Relaxed structures from a DFT study of these cases:
- the reaction Al* + NMe3(g) → Al(NMe3)* at the added Al atom (originally bonded to 5 F) on α-AlF3(01-12) with one added AlF3 unit
- the reaction Al(NMe3)* + 3 F* → AlF3(NMe3)(g) at the added Al atom (originally bonded to 5 F) on α-AlF3(01-12) with one added AlF3 unit
- the reaction Al* + 3 F* → AlF3(g) at the added Al atom (originally bonded to 5 F) on α-AlF3(01-12) with one added AlF3 unit
- the reaction Al* + 3 F* + NMe3(g) → AlF3(NMe3)(g) at the added Al atom (originally bonded to 5 F) on α-AlF3(01-12) with one added AlF3 unit
- the etch reaction AlF3(s) + NMe3(g) → AlF3(NMe3)(g) of bulk AlF3 (R-3c)
- the added Al atom (originally bonded to 5 F) carrying 1 NMe3 on α-AlF3(01-12) with one added AlF3 unit

They can include metastable forms and reference structures, such as a clean host or a free molecule. Learned potentials proposed many of the starting structures, and made any amorphous part.

A slab (Al49C3F147H9N), relaxed in r2SCAN+rVV10 with the first 56 atoms held:
209
Lattice="13.872 0 0 0.5614 13.8607 0 0 0 32.5" pbc="T T F"
F 6.68 0.451 6
F 13.616 0.451 6.001
F 3.353 3.916 6
F 10.285 3.914 6.001
F 6.958 7.379 6.001
F 13.898 7.383 6
F 3.633 10.847 6
F 10.57 10.849 6.001
F 1.965 0.369 7.363
F 8.901 0.369 7.363
F 3.991 1.794 7.396
F 10.927 1.794 7.397
F 5.574 3.834 7.363
F 12.509 3.834 7.362
F 0.663 5.26 7.395
F 7.6 5.259 7.396
F 2.246 7.3 7.363
F 9.181 7.299 7.362
F 4.272 8.725 7.396
F 11.207 8.725 7.395
F 5.854 10.765 7.363
F 12.791 10.765 7.363
F 0.944 12.19 7.396
F 7.88 12.19 7.396
Al 0.153 0.141 7.579
Al 7.089 0.141 7.579
Al 3.762 3.606 7.579
Al 10.697 3.606 7.58
Al 0.434 7.072 7.579
Al 7.37 7.071 7.579
Al 4.042 10.536 7.579
Al 10.978 10.537 7.579
Al 3.605 0.18 7.966
Al 10.541 0.18 7.967
Al 0.277 3.646 7.966
Al 7.214 3.645 7.967
Al 3.886 7.111 7.966
Al 10.822 7.111 7.965
Al 0.559 10.576 7.966
Al 7.494 10.576 7.966
F 6.93 1.913 8.076
F 13.866 1.913 8.076
F 2.002 3.298 8.083
F 8.938 3.297 8.086
F 3.603 5.378 8.076
F 10.539 5.378 8.075
F 5.611 6.763 8.085
F 12.546 6.763 8.082
F 7.211 8.843 8.075
F 14.147 8.843 8.077
F 2.283 10.227 8.084
F 9.219 10.228 8.083
F 3.883 12.308 8.076
F 10.819 12.308 8.077
F 5.891 13.693 8.084
F 12.827 13.693 8.084
F 4.141 3.339 9.425
F 11.074 3.341 9.423
F 0.811 6.801 9.418
F 7.747 6.806 9.424
F 4.426 10.262 9.418
F 11.353 10.271 9.423
F 8.036 13.735 9.422
F 1.077 13.754 9.457
F 3.293 0.615 9.608
F 10.246 0.603 9.621
F 6.897 4.069 9.615
F 13.838 4.056 9.617
F 3.573 7.53 9.616
F 10.506 7.535 9.614
F 7.182 11 9.615
F 14.115 10.996 9.614
F 5.468 0.603 10.855
F 12.4 0.6 10.942
F 0.669 2.01 10.933
F 7.606 2.018 10.887
F 2.132 4.06 10.875
F 9.06 4.066 10.872
F 4.274 5.477 10.892
F 11.206 5.484 10.884
F 5.735 7.526 10.881
F 12.668 7.531 10.875
F 0.948 8.939 10.865
F 7.882 8.948 10.884
F 2.414 10.985 10.867
F 9.344 10.995 10.882
F 4.572 12.406 10.862
F 11.494 12.413 10.889
Al 7.214 0.278 11.138
Al 3.879 3.737 11.143
Al 10.813 3.743 11.139
Al 0.55 7.206 11.134
Al 7.487 7.209 11.14
Al 4.163 10.669 11.13
Al 11.1 10.674 11.14
Al 0.283 0.269 11.217
Al 3.754 0.276 11.323
Al 0.699 10.666 11.346
Al 10.684 0.282 11.363
Al 0.414 3.744 11.353
Al 7.35 3.748 11.35
Al 4.021 7.207 11.352
Al 10.957 7.212 11.351
Al 7.631 10.678 11.351
F 3.505 2.034 11.619
F 10.421 2.047 11.616
F 5.599 3.42 11.612
F 12.527 3.428 11.612
F 7.1 5.511 11.616
F 14.031 5.513 11.598
F 2.267 6.886 11.611
F 9.203 6.889 11.614
F 3.777 8.971 11.612
F 10.705 8.975 11.615
F 12.814 10.342 11.608
F 5.879 10.351 11.611
F 7.381 12.442 11.614
F 14.324 12.415 11.622
F 2.583 13.791 11.606
F 9.486 13.818 11.611
F 6.906 0.742 12.884
F 3.579 4.184 12.888
F 10.483 4.209 12.872
F 7.18 7.677 12.879
F 14.112 7.674 12.871
F 3.857 11.14 12.865
F 10.786 11.138 12.875
F 4.224 0.007 13.029
F 0.026 0.673 12.962
F 11.029 0.012 13.088
F 0.822 3.524 13.059
F 7.731 3.478 13.073
F 4.41 6.929 13.071
F 11.342 6.94 13.073
F 1.098 10.353 13.055
F 8.009 10.408 13.075
F 2.195 0.685 14.256
F 1.254 12.488 14.334
F 11.191 2.153 14.445
F 5.713 4.105 14.427
F 12.643 4.135 14.357
F 0.939 5.629 14.421
F 7.863 5.613 14.417
F 2.397 7.578 14.412
F 9.329 7.564 14.427
F 4.549 9.068 14.38
F 11.476 9.074 14.419
F 5.999 11.025 14.448
F 12.945 11.024 14.391
F 8.122 12.544 14.412
Al 7.304 0.419 14.537
F 9.048 0.622 14.492
F 4.271 2.149 14.516
Al 3.966 3.898 14.549
Al 10.912 3.889 14.515
Al 0.651 7.36 14.521
Al 7.586 7.351 14.528
Al 4.256 10.798 14.511
Al 11.204 10.812 14.52
Al 0.46 0.375 14.698
Al 3.877 0.38 14.806
Al 10.844 0.39 14.927
Al 0.53 3.879 14.891
Al 7.482 3.87 14.912
Al 4.158 7.337 14.907
Al 11.097 7.329 14.917
Al 0.842 10.805 14.884
Al 7.771 10.793 14.919
F 0.223 2.117 15.044
F 5.659 0.113 15.127
F 12.612 0.069 15.075
F 7.169 2.068 15.13
F 2.337 3.585 15.102
F 9.281 3.566 15.096
F 3.851 5.544 15.142
F 10.783 5.53 15.139
F 5.959 7.029 15.099
F 12.895 7.032 15.096
F 0.527 9 15.132
F 7.464 8.995 15.14
F 2.645 10.473 15.109
F 9.57 10.492 15.086
F 4.122 12.465 15.071
F 11.077 12.445 15.151
F 1.005 0.141 16.393
F 3.48 0.685 16.457
F 10.585 0.793 16.527
F 0.173 4.305 16.464
F 7.195 4.278 16.499
F 10.807 7.745 16.501
F 3.875 7.777 16.485
F 0.528 11.212 16.471
F 7.503 11.219 16.503
H 12.817 1.283 17.516
Al 2.044 0.74 17.742
F 2.251 2.396 17.781
H 13.684 2.67 18.225
H 13.944 12.901 18.151
C 13.246 1.694 18.428
F 3.371 13.416 18.621
N 0.421 0.778 18.94
C 14.278 13.283 19.113
H 12.443 1.786 19.165
H 1.171 12.62 19.51
H 13.43 13.329 19.803
H 1.291 2.281 20.131
C 0.888 1.277 20.256
H 1.664 0.613 20.633
H 0.052 1.303 20.96

A slab (Al49C3F147H9N), relaxed in r2SCAN+rVV10 with the first 56 atoms held:
209
Lattice="13.872 0 0 0.5614 13.8607 0 0 0 32.5" pbc="T T F"
F 6.68 0.451 6
F 13.616 0.451 6.001
F 3.353 3.916 6
F 10.285 3.914 6.001
F 6.958 7.379 6.001
F 13.898 7.383 6
F 3.633 10.847 6
F 10.57 10.849 6.001
F 1.965 0.369 7.363
F 8.901 0.369 7.363
F 3.991 1.794 7.396
F 10.927 1.794 7.397
F 5.574 3.834 7.363
F 12.509 3.834 7.362
F 0.663 5.26 7.395
F 7.6 5.259 7.396
F 2.246 7.3 7.363
F 9.181 7.299 7.362
F 4.272 8.725 7.396
F 11.207 8.725 7.395
F 5.854 10.765 7.363
F 12.791 10.765 7.363
F 0.944 12.19 7.396
F 7.88 12.19 7.396
Al 0.153 0.141 7.579
Al 7.089 0.141 7.579
Al 3.762 3.606 7.579
Al 10.697 3.606 7.58
Al 0.434 7.072 7.579
Al 7.37 7.071 7.579
Al 4.042 10.536 7.579
Al 10.978 10.537 7.579
Al 3.605 0.18 7.966
Al 10.541 0.18 7.967
Al 0.277 3.646 7.966
Al 7.214 3.645 7.967
Al 3.886 7.111 7.966
Al 10.822 7.111 7.965
Al 0.559 10.576 7.966
Al 7.494 10.576 7.966
F 6.93 1.913 8.076
F 13.866 1.913 8.076
F 2.002 3.298 8.083
F 8.938 3.297 8.086
F 3.603 5.378 8.076
F 10.539 5.378 8.075
F 5.611 6.763 8.085
F 12.546 6.763 8.082
F 7.211 8.843 8.075
F 14.147 8.843 8.077
F 2.283 10.227 8.084
F 9.219 10.228 8.083
F 3.883 12.308 8.076
F 10.819 12.308 8.077
F 5.891 13.693 8.084
F 12.827 13.693 8.084
F 4.145 3.338 9.421
F 11.073 3.343 9.426
F 0.811 6.799 9.417
F 7.745 6.807 9.426
F 4.425 10.263 9.419
F 11.349 10.27 9.423
F 8.041 13.733 9.417
F 1.076 13.758 9.465
F 3.284 0.623 9.602
F 10.248 0.603 9.622
F 13.839 4.049 9.619
F 6.899 4.071 9.616
F 3.575 7.531 9.616
F 10.504 7.531 9.615
F 7.179 10.999 9.615
F 14.116 10.996 9.613
F 5.468 0.606 10.832
F 12.402 0.601 10.949
F 0.673 2.009 10.946
F 7.606 2.021 10.886
F 2.133 4.059 10.872
F 9.062 4.068 10.879
F 4.276 5.479 10.889
F 11.206 5.482 10.889
F 5.735 7.526 10.885
F 12.668 7.528 10.873
F 0.947 8.937 10.861
F 7.88 8.949 10.892
F 2.415 10.986 10.866
F 9.338 10.993 10.882
F 4.573 12.409 10.857
F 11.489 12.411 10.889
Al 7.214 0.279 11.128
Al 3.88 3.74 11.134
Al 10.816 3.741 11.145
Al 0.549 7.205 11.133
Al 7.487 7.209 11.143
Al 4.159 10.671 11.132
Al 11.096 10.673 11.14
Al 0.283 0.268 11.235
Al 3.754 0.28 11.305
Al 0.697 10.664 11.347
Al 10.687 0.281 11.366
Al 0.415 3.741 11.359
Al 7.353 3.75 11.351
Al 4.019 7.21 11.352
Al 10.958 7.212 11.352
Al 7.627 10.68 11.353
F 3.51 2.038 11.613
F 10.42 2.046 11.618
F 5.599 3.423 11.613
F 12.529 3.428 11.62
F 7.1 5.511 11.621
F 14.033 5.51 11.597
F 2.268 6.884 11.61
F 9.202 6.888 11.615
F 3.776 8.972 11.614
F 10.702 8.973 11.612
F 12.809 10.339 11.601
F 5.876 10.353 11.611
F 7.377 12.446 11.612
F 14.323 12.413 11.623
F 2.589 13.791 11.609
F 9.483 13.82 11.609
F 6.886 0.745 12.871
F 3.573 4.189 12.88
F 10.492 4.207 12.881
F 7.178 7.674 12.883
F 14.112 7.666 12.869
F 3.865 11.143 12.868
F 10.764 11.13 12.873
F 4.245 0.028 13.007
F 0.037 0.668 12.982
F 1.105 10.344 13.045
F 11.042 0.003 13.084
F 0.823 3.524 13.068
F 7.738 3.481 13.076
F 4.405 6.929 13.073
F 11.344 6.947 13.074
F 7.986 10.416 13.086
F 2.209 0.706 14.25
F 12.935 11.027 14.316
F 1.246 12.483 14.319
F 9.046 0.618 14.421
F 11.186 2.152 14.431
F 5.721 4.113 14.401
F 12.647 4.129 14.41
F 0.937 5.623 14.414
F 7.865 5.614 14.45
F 2.394 7.568 14.429
F 9.327 7.571 14.414
F 4.532 9.074 14.379
F 11.471 9.076 14.44
F 8.103 12.545 14.43
Al 7.314 0.423 14.512
F 4.289 2.161 14.536
Al 3.977 3.916 14.53
Al 10.912 3.883 14.529
Al 0.644 7.354 14.522
Al 7.588 7.355 14.531
Al 4.231 10.805 14.526
Al 11.205 10.817 14.517
F 5.982 11.017 14.501
Al 0.463 0.363 14.745
Al 3.88 0.397 14.756
Al 10.845 0.391 14.926
Al 0.539 3.869 14.904
Al 7.485 3.867 14.913
Al 4.155 7.348 14.91
Al 11.092 7.328 14.92
Al 0.819 10.81 14.878
Al 7.767 10.791 14.933
F 4.128 12.5 15.028
F 5.657 0.129 15.121
F 12.605 0.083 15.096
F 0.245 2.114 15.063
F 7.174 2.061 15.126
F 2.367 3.577 15.117
F 9.277 3.567 15.111
F 3.863 5.548 15.15
F 10.772 5.531 15.131
F 5.958 7.038 15.096
F 12.889 7.025 15.102
F 0.516 8.995 15.112
F 2.624 10.482 15.108
F 9.563 10.5 15.088
F 11.077 12.445 15.148
F 7.466 8.995 15.157
F 1.066 0.077 16.377
F 14.284 11.187 16.442
F 3.501 0.687 16.468
F 10.483 0.81 16.496
F 7.145 4.233 16.503
F 0.268 4.312 16.486
F 10.778 7.73 16.503
F 3.894 7.783 16.494
F 7.506 11.222 16.526
F 3.02 12.081 17.488
H 6.039 13.268 17.525
Al 2.944 13.738 17.686
H 4.92 1.628 18.348
H 5.308 11.849 18.289
C 5.665 12.861 18.461
F 1.552 0.873 18.724
N 4.555 13.697 18.968
H 6.485 12.839 19.185
C 4.498 1.197 19.255
H 3.675 1.818 19.603
H 5.28 1.157 20.019
H 3.655 12.106 20.015
C 4.052 13.097 20.229
H 3.263 13.727 20.633
H 4.869 13.014 20.952

A slab (Al49C3F147H9N), relaxed in r2SCAN+rVV10 with the first 56 atoms held:
209
Lattice="13.872 0 0 0.5614 13.8607 0 0 0 32.5" pbc="T T F"
F 6.68 0.451 6
F 13.616 0.451 6.001
F 3.353 3.916 6
F 10.285 3.914 6.001
F 6.958 7.379 6.001
F 13.898 7.383 6
F 3.633 10.847 6
F 10.57 10.849 6.001
F 1.965 0.369 7.363
F 8.901 0.369 7.363
F 3.991 1.794 7.396
F 10.927 1.794 7.397
F 5.574 3.834 7.363
F 12.509 3.834 7.362
F 0.663 5.26 7.395
F 7.6 5.259 7.396
F 2.246 7.3 7.363
F 9.181 7.299 7.362
F 4.272 8.725 7.396
F 11.207 8.725 7.395
F 5.854 10.765 7.363
F 12.791 10.765 7.363
F 0.944 12.19 7.396
F 7.88 12.19 7.396
Al 0.153 0.141 7.579
Al 7.089 0.141 7.579
Al 3.762 3.606 7.579
Al 10.697 3.606 7.58
Al 0.434 7.072 7.579
Al 7.37 7.071 7.579
Al 4.042 10.536 7.579
Al 10.978 10.537 7.579
Al 3.605 0.18 7.966
Al 10.541 0.18 7.967
Al 0.277 3.646 7.966
Al 7.214 3.645 7.967
Al 3.886 7.111 7.966
Al 10.822 7.111 7.965
Al 0.559 10.576 7.966
Al 7.494 10.576 7.966
F 6.93 1.913 8.076
F 13.866 1.913 8.076
F 2.002 3.298 8.083
F 8.938 3.297 8.086
F 3.603 5.378 8.076
F 10.539 5.378 8.075
F 5.611 6.763 8.085
F 12.546 6.763 8.082
F 7.211 8.843 8.075
F 14.147 8.843 8.077
F 2.283 10.227 8.084
F 9.219 10.228 8.083
F 3.883 12.308 8.076
F 10.819 12.308 8.077
F 5.891 13.693 8.084
F 12.827 13.693 8.084
F 11.024 3.351 9.422
F 0.81 6.841 9.407
F 7.742 6.805 9.428
F 4.418 10.25 9.417
F 11.35 10.272 9.43
F 8.044 13.734 9.426
F 4.077 3.351 9.464
F 1.082 13.777 9.456
F 3.302 0.615 9.607
F 10.25 0.601 9.624
F 13.914 4.026 9.613
F 6.969 4.064 9.626
F 3.562 7.527 9.613
F 10.497 7.537 9.612
F 7.183 10.992 9.62
F 14.116 10.955 9.624
F 4.568 12.381 10.833
F 5.484 0.588 10.855
F 12.408 0.605 10.934
F 7.667 2.005 10.915
F 4.26 5.462 10.881
F 11.198 5.489 10.894
F 5.721 7.514 10.87
F 12.652 7.584 10.888
F 7.868 8.939 10.903
F 2.403 10.963 10.888
F 9.339 10.995 10.895
F 11.503 12.41 10.892
F 9.078 4.091 11.009
F 0.943 8.931 10.955
Al 7.229 0.272 11.147
F 0.694 2.019 11.082
F 2.124 4.053 11.142
Al 0.531 7.21 11.13
Al 7.466 7.194 11.145
Al 4.156 10.652 11.132
Al 11.093 10.676 11.148
Al 0.289 0.251 11.214
Al 3.912 3.718 11.229
Al 10.814 3.737 11.154
Al 3.766 0.252 11.314
Al 4.005 7.185 11.344
Al 10.939 7.223 11.345
Al 10.692 0.281 11.367
Al 7.359 3.73 11.39
Al 0.368 3.77 11.359
F 13.944 5.539 11.447
Al 0.689 10.659 11.376
Al 7.625 10.67 11.36
F 5.644 3.331 11.531
F 12.507 3.349 11.462
F 3.515 1.999 11.646
F 10.404 2.041 11.636
F 7.078 5.496 11.628
F 2.245 6.862 11.597
F 9.186 6.886 11.613
F 3.769 8.955 11.609
F 10.677 8.984 11.619
F 5.872 10.345 11.62
F 12.802 10.335 11.632
F 7.384 12.434 11.624
F 14.31 12.396 11.589
F 2.587 13.758 11.58
F 9.5 13.792 11.623
F 6.916 0.732 12.899
F 10.739 4.195 12.942
F 14.089 7.501 12.927
F 7.139 7.647 12.888
F 3.842 11.121 12.873
F 10.793 11.153 12.893
F 13.879 0.512 12.959
F 3.916 4.185 12.954
F 4.803 13.737 12.994
F 11.064 0 13.091
F 7.67 3.484 13.14
F 0.278 3.906 13.125
F 4.396 6.929 13.058
F 11.316 6.961 13.065
F 1.063 10.388 13.111
F 8.005 10.395 13.089
F 2.204 0.625 14.182
F 4.329 2.031 14.291
F 2.331 7.488 14.344
F 11.253 2.15 14.401
F 2.206 3.464 14.387
F 9.274 7.58 14.385
F 4.505 9.036 14.395
F 11.442 9.087 14.41
F 5.984 10.995 14.445
F 8.133 12.525 14.434
Al 7.319 0.403 14.549
F 9.069 0.61 14.467
F 7.835 5.598 14.504
Al 7.531 7.329 14.54
Al 4.243 10.771 14.516
Al 11.186 10.827 14.542
F 12.938 11.013 14.495
F 1.285 12.48 14.523
Al 10.942 3.87 14.632
Al 0.608 7.314 14.602
Al 3.902 0.349 14.739
Al 0.473 0.373 14.697
F 13.942 2.106 14.716
Al 3.959 3.763 14.727
F 5.725 4.042 14.727
Al 10.866 0.399 14.917
Al 0.554 3.782 14.905
Al 4.096 7.267 14.882
Al 11.019 7.354 14.887
Al 7.753 10.774 14.927
Al 7.486 3.838 15.025
F 0.856 5.584 15.021
Al 0.839 10.777 14.97
F 12.632 0.045 15.135
F 5.668 0.071 15.131
F 9.308 3.51 15.092
F 3.742 5.507 15.09
F 10.708 5.558 15.091
F 5.902 7.007 15.116
F 12.814 7.047 15.103
F 2.642 10.446 15.146
F 9.556 10.494 15.116
F 4.129 12.447 15.104
F 7.208 2.019 15.211
F 12.629 4.094 15.203
F 0.526 8.96 15.179
F 7.43 8.975 15.157
F 11.068 12.462 15.171
F 1.104 0.688 16.357
F 3.458 0.803 16.38
F 3.533 3.247 16.363
F 3.747 7.726 16.448
F 10.597 0.869 16.501
F 10.731 7.752 16.48
F 7.463 11.197 16.511
F 1.083 3.371 16.577
F 7.423 4.233 16.64
F 0.552 11.129 16.576
Al 2.232 1.992 17.237
H 13.021 0.754 17.631
H 12.919 2.525 17.578
C 13.161 1.666 18.201
F 3.243 2.084 18.562
N 0.688 1.766 18.682
H 1.478 13.529 18.77
H 12.478 1.649 19.054
H 0.498 3.83 19.077
C 0.989 0.525 19.44
C 0.762 2.92 19.613
H 1.991 0.592 19.855
H 1.771 3.006 20.004
H 0.261 0.399 20.248
H 13.926 2.775 20.434

A slab (Al49C3F147H9N), relaxed in r2SCAN+rVV10 with the first 56 atoms held:
209
Lattice="13.872 0 0 0.5614 13.8607 0 0 0 32.5" pbc="T T F"
F 6.68 0.451 6
F 13.616 0.451 6.001
F 3.353 3.916 6
F 10.285 3.914 6.001
F 6.958 7.379 6.001
F 13.898 7.383 6
F 3.633 10.847 6
F 10.57 10.849 6.001
F 1.965 0.369 7.363
F 8.901 0.369 7.363
F 3.991 1.794 7.396
F 10.927 1.794 7.397
F 5.574 3.834 7.363
F 12.509 3.834 7.362
F 0.663 5.26 7.395
F 7.6 5.259 7.396
F 2.246 7.3 7.363
F 9.181 7.299 7.362
F 4.272 8.725 7.396
F 11.207 8.725 7.395
F 5.854 10.765 7.363
F 12.791 10.765 7.363
F 0.944 12.19 7.396
F 7.88 12.19 7.396
Al 0.153 0.141 7.579
Al 7.089 0.141 7.579
Al 3.762 3.606 7.579
Al 10.697 3.606 7.58
Al 0.434 7.072 7.579
Al 7.37 7.071 7.579
Al 4.042 10.536 7.579
Al 10.978 10.537 7.579
Al 3.605 0.18 7.966
Al 10.541 0.18 7.967
Al 0.277 3.646 7.966
Al 7.214 3.645 7.967
Al 3.886 7.111 7.966
Al 10.822 7.111 7.965
Al 0.559 10.576 7.966
Al 7.494 10.576 7.966
F 6.93 1.913 8.076
F 13.866 1.913 8.076
F 2.002 3.298 8.083
F 8.938 3.297 8.086
F 3.603 5.378 8.076
F 10.539 5.378 8.075
F 5.611 6.763 8.085
F 12.546 6.763 8.082
F 7.211 8.843 8.075
F 14.147 8.843 8.077
F 2.283 10.227 8.084
F 9.219 10.228 8.083
F 3.883 12.308 8.076
F 10.819 12.308 8.077
F 5.891 13.693 8.084
F 12.827 13.693 8.084
F 11.08 3.341 9.418
F 0.808 6.805 9.42
F 7.751 6.809 9.423
F 4.422 10.254 9.413
F 11.354 10.272 9.424
F 1.08 13.745 9.445
F 8.041 13.728 9.417
F 4.116 3.36 9.472
F 3.275 0.619 9.598
F 10.239 0.606 9.618
F 6.911 4.07 9.615
F 13.859 4.064 9.618
F 3.572 7.517 9.619
F 10.506 7.542 9.613
F 7.178 11.003 9.614
F 14.111 10.997 9.614
F 5.467 0.59 10.839
F 4.559 12.396 10.821
F 12.399 0.599 10.928
F 0.671 2.009 10.922
F 7.624 2.01 10.874
F 9.073 4.074 10.865
F 4.274 5.472 10.95
F 11.211 5.492 10.877
F 5.736 7.529 10.868
F 12.666 7.54 10.878
F 0.94 8.944 10.874
F 7.88 8.954 10.885
F 2.406 10.986 10.874
F 9.342 11 10.881
F 11.491 12.417 10.885
F 2.139 4.057 10.96
Al 7.214 0.281 11.129
Al 10.818 3.749 11.132
Al 0.548 7.207 11.136
Al 7.483 7.207 11.139
Al 4.158 10.666 11.122
Al 11.095 10.678 11.137
Al 0.282 0.27 11.188
Al 3.751 0.264 11.291
Al 3.893 3.73 11.252
Al 10.954 7.218 11.348
Al 0.692 10.668 11.347
Al 7.628 10.681 11.348
Al 10.679 0.288 11.355
Al 0.416 3.748 11.353
Al 7.363 3.744 11.353
Al 4.022 7.204 11.356
F 3.508 1.997 11.633
F 10.424 2.051 11.615
F 5.631 3.387 11.61
F 12.528 3.426 11.595
F 7.108 5.51 11.616
F 14.023 5.517 11.603
F 2.261 6.897 11.616
F 9.203 6.896 11.613
F 3.771 8.978 11.603
F 10.702 8.983 11.615
F 5.874 10.359 11.615
F 12.808 10.351 11.615
F 7.38 12.445 11.613
F 14.319 12.421 11.62
F 2.575 13.783 11.601
F 9.484 13.817 11.616
F 6.887 0.743 12.878
F 13.896 0.686 12.937
F 10.527 4.224 12.87
F 7.179 7.692 12.872
F 14.099 7.669 12.877
F 10.785 11.149 12.877
F 3.852 11.155 12.863
F 3.661 4.112 12.997
F 4.773 13.746 12.986
F 11.033 0.011 13.077
F 0.739 3.52 13.072
F 7.804 3.458 13.054
F 4.429 6.987 13.064
F 11.334 6.955 13.074
F 1.076 10.354 13.065
F 8.01 10.429 13.077
F 2.186 0.632 14.328
F 4.298 2.041 14.298
F 5.801 4.144 14.32
F 1.244 12.486 14.319
F 11.209 2.155 14.412
F 7.909 5.636 14.377
F 2.383 7.617 14.387
F 9.326 7.61 14.444
F 4.567 9.087 14.397
F 11.469 9.092 14.419
F 12.937 11.037 14.443
F 5.995 11.072 14.434
F 8.136 12.566 14.432
Al 7.309 0.447 14.526
F 9.052 0.651 14.466
Al 10.908 3.896 14.52
F 12.648 4.138 14.497
F 0.923 5.631 14.507
Al 0.652 7.367 14.523
Al 7.581 7.357 14.519
Al 4.262 10.803 14.502
Al 11.19 10.827 14.523
Al 0.414 0.36 14.64
Al 3.928 0.382 14.697
Al 4.079 3.831 14.798
Al 10.831 0.409 14.907
Al 0.563 3.855 14.891
Al 7.479 3.896 14.894
Al 4.152 7.323 14.895
Al 11.086 7.344 14.913
Al 0.839 10.796 14.889
Al 7.764 10.806 14.913
F 2.303 3.5 15.018
F 12.595 0.045 15.056
F 5.663 0.096 15.135
F 0.21 2.069 15.064
F 7.167 2.076 15.141
F 9.294 3.551 15.087
F 10.763 5.549 15.129
F 3.803 5.59 15.06
F 5.967 7.031 15.108
F 12.887 7.05 15.096
F 7.444 9.014 15.125
F 2.65 10.493 15.101
F 9.561 10.504 15.103
F 4.124 12.487 15.12
F 11.052 12.465 15.145
F 0.519 9.008 15.157
F 0.916 0.08 16.426
F 4.431 3.434 16.397
F 3.509 0.718 16.472
F 10.595 0.823 16.51
F 0.312 4.147 16.537
F 7.301 4.34 16.486
F 3.858 7.798 16.469
F 10.827 7.76 16.507
F 0.597 11.249 16.481
F 7.474 11.228 16.501
Al 2.241 0.153 17.5
H 2.192 3.187 17.569
H 13.921 2.236 17.828
F 3.223 12.627 18.246
H 3.584 2.616 18.503
C 2.51 2.785 18.526
N 1.789 1.499 18.795
C 0.314 1.76 18.77
H 13.641 0.824 18.894
H 2.255 3.495 19.315
H 13.942 2.439 19.589
C 2.174 0.996 20.146
H 3.245 0.806 20.172
H 1.641 0.071 20.359
H 1.919 1.755 20.887
